Relaxed structures from a DFT study of the reaction H* + H* → H2(g) (recombinative desorption) at the two atoms of one dimer (Ge-H and Ge-H) on H-covered Si(001)-2×1, with its top two layers of Ge

They can include metastable forms and reference structures, such as a clean host or a free molecule. Learned potentials proposed many of the starting structures, and made any amorphous part.

A slab (Ge32H48Si80), relaxed in r2SCAN+rVV10 with the first 64 atoms held:
160
Lattice="15.3748 0 0 0 15.3748 0 0 0 25" pbc="T T F"
H 1.922 0.789 6
H 5.766 0.789 6
H 9.609 0.789 6
H 13.453 0.789 6
H 1.922 3.055 6
H 5.766 3.055 6
H 9.609 3.055 6
H 13.453 3.055 6
H 1.922 4.633 6
H 5.766 4.633 6
H 9.609 4.633 6
H 13.453 4.633 6
H 1.922 6.899 6
H 5.766 6.899 6
H 9.609 6.899 6
H 13.453 6.899 6
H 1.922 8.476 6
H 5.766 8.476 6
H 9.609 8.476 6
H 13.453 8.476 6
H 1.922 10.742 6
H 5.766 10.742 6
H 9.609 10.742 6
H 13.453 10.742 6
H 1.922 12.32 6
H 5.766 12.32 6
H 9.609 12.32 6
H 13.453 12.32 6
H 1.922 14.586 6
H 5.766 14.586 6
H 9.609 14.586 6
H 13.453 14.586 6
Si 1.922 1.922 6.968
Si 5.766 1.922 6.968
Si 9.609 1.922 6.968
Si 13.453 1.922 6.968
Si 1.922 5.766 6.968
Si 5.766 5.766 6.968
Si 9.609 5.766 6.968
Si 13.453 5.766 6.968
Si 1.922 9.609 6.968
Si 5.766 9.609 6.968
Si 9.609 9.609 6.968
Si 13.453 9.609 6.968
Si 1.922 13.453 6.968
Si 5.766 13.453 6.968
Si 9.609 13.453 6.968
Si 13.453 13.453 6.968
Si 0 1.922 8.327
Si 3.844 1.922 8.327
Si 7.687 1.922 8.327
Si 11.531 1.922 8.327
Si 0 5.766 8.327
Si 3.844 5.766 8.327
Si 7.687 5.766 8.327
Si 11.531 5.766 8.327
Si 0 9.609 8.327
Si 3.844 9.609 8.327
Si 7.687 9.609 8.327
Si 11.531 9.609 8.327
Si 0 13.453 8.327
Si 3.844 13.453 8.327
Si 7.687 13.453 8.327
Si 11.531 13.453 8.327
Si 3.869 0 9.684
Si 7.662 0 9.684
Si 11.557 0 9.684
Si 15.349 0 9.684
Si 3.869 3.844 9.684
Si 7.662 3.844 9.684
Si 11.556 3.844 9.684
Si 15.349 3.844 9.684
Si 3.869 7.687 9.684
Si 7.662 7.687 9.684
Si 11.557 7.687 9.684
Si 15.349 7.687 9.684
Si 3.869 11.531 9.684
Si 7.662 11.531 9.684
Si 11.557 11.531 9.684
Si 15.349 11.531 9.684
Si 1.922 0 10.975
Si 9.609 0 10.975
Si 1.922 3.844 10.975
Si 9.609 3.844 10.975
Si 1.922 7.687 10.975
Si 9.609 7.687 10.975
Si 1.922 11.532 10.975
Si 9.609 11.531 10.975
Si 5.766 0 11.111
Si 13.453 0 11.111
Si 5.766 3.844 11.111
Si 13.453 3.844 11.111
Si 5.766 7.688 11.111
Si 13.453 7.688 11.111
Si 5.766 11.531 11.111
Si 13.453 11.531 11.111
Si 1.922 1.922 12.29
Si 9.609 1.922 12.29
Si 1.922 5.766 12.29
Si 9.609 5.766 12.289
Si 1.922 9.609 12.289
Si 9.609 9.609 12.29
Si 1.922 13.453 12.29
Si 9.61 13.453 12.289
Si 5.766 1.922 12.501
Si 13.453 1.922 12.501
Si 5.766 5.766 12.501
Si 13.453 5.766 12.501
Si 5.765 9.609 12.501
Si 13.453 9.609 12.501
Si 5.766 13.453 12.501
Si 13.453 13.453 12.501
Ge 0.084 1.922 13.8
Ge 3.76 1.922 13.801
Ge 7.771 1.923 13.801
Ge 11.447 1.923 13.8
Ge 0.084 5.765 13.8
Ge 3.76 5.766 13.801
Ge 7.772 5.766 13.801
Ge 11.447 5.766 13.801
Ge 0.084 9.61 13.8
Ge 3.76 9.61 13.8
Ge 7.771 9.609 13.801
Ge 11.447 9.609 13.801
Ge 0.084 13.454 13.801
Ge 3.76 13.453 13.801
Ge 7.771 13.453 13.8
Ge 11.447 13.453 13.801
Ge 0.685 0.001 15.124
Ge 3.16 0.001 15.124
Ge 8.371 0 15.124
Ge 10.846 0.001 15.123
Ge 0.683 3.844 15.123
Ge 3.158 3.844 15.124
Ge 8.372 3.844 15.125
Ge 10.847 3.844 15.123
Ge 0.685 7.687 15.123
Ge 3.159 7.688 15.123
Ge 8.371 7.688 15.124
Ge 10.847 7.687 15.124
Ge 0.685 11.531 15.124
Ge 3.16 11.531 15.123
Ge 8.371 11.532 15.123
Ge 10.846 11.531 15.123
H 0.087 0.001 16.538
H 3.757 0.002 16.539
H 7.773 -0.001 16.538
H 11.443 0.001 16.538
H 0.085 3.844 16.537
H 3.755 3.844 16.539
H 7.776 3.846 16.54
H 11.445 3.845 16.537
H 0.087 7.688 16.537
H 3.757 7.69 16.537
H 7.774 7.686 16.539
H 11.444 7.687 16.539
H 0.087 11.531 16.539
H 3.757 11.531 16.538
H 7.774 11.532 16.537
H 11.443 11.531 16.538
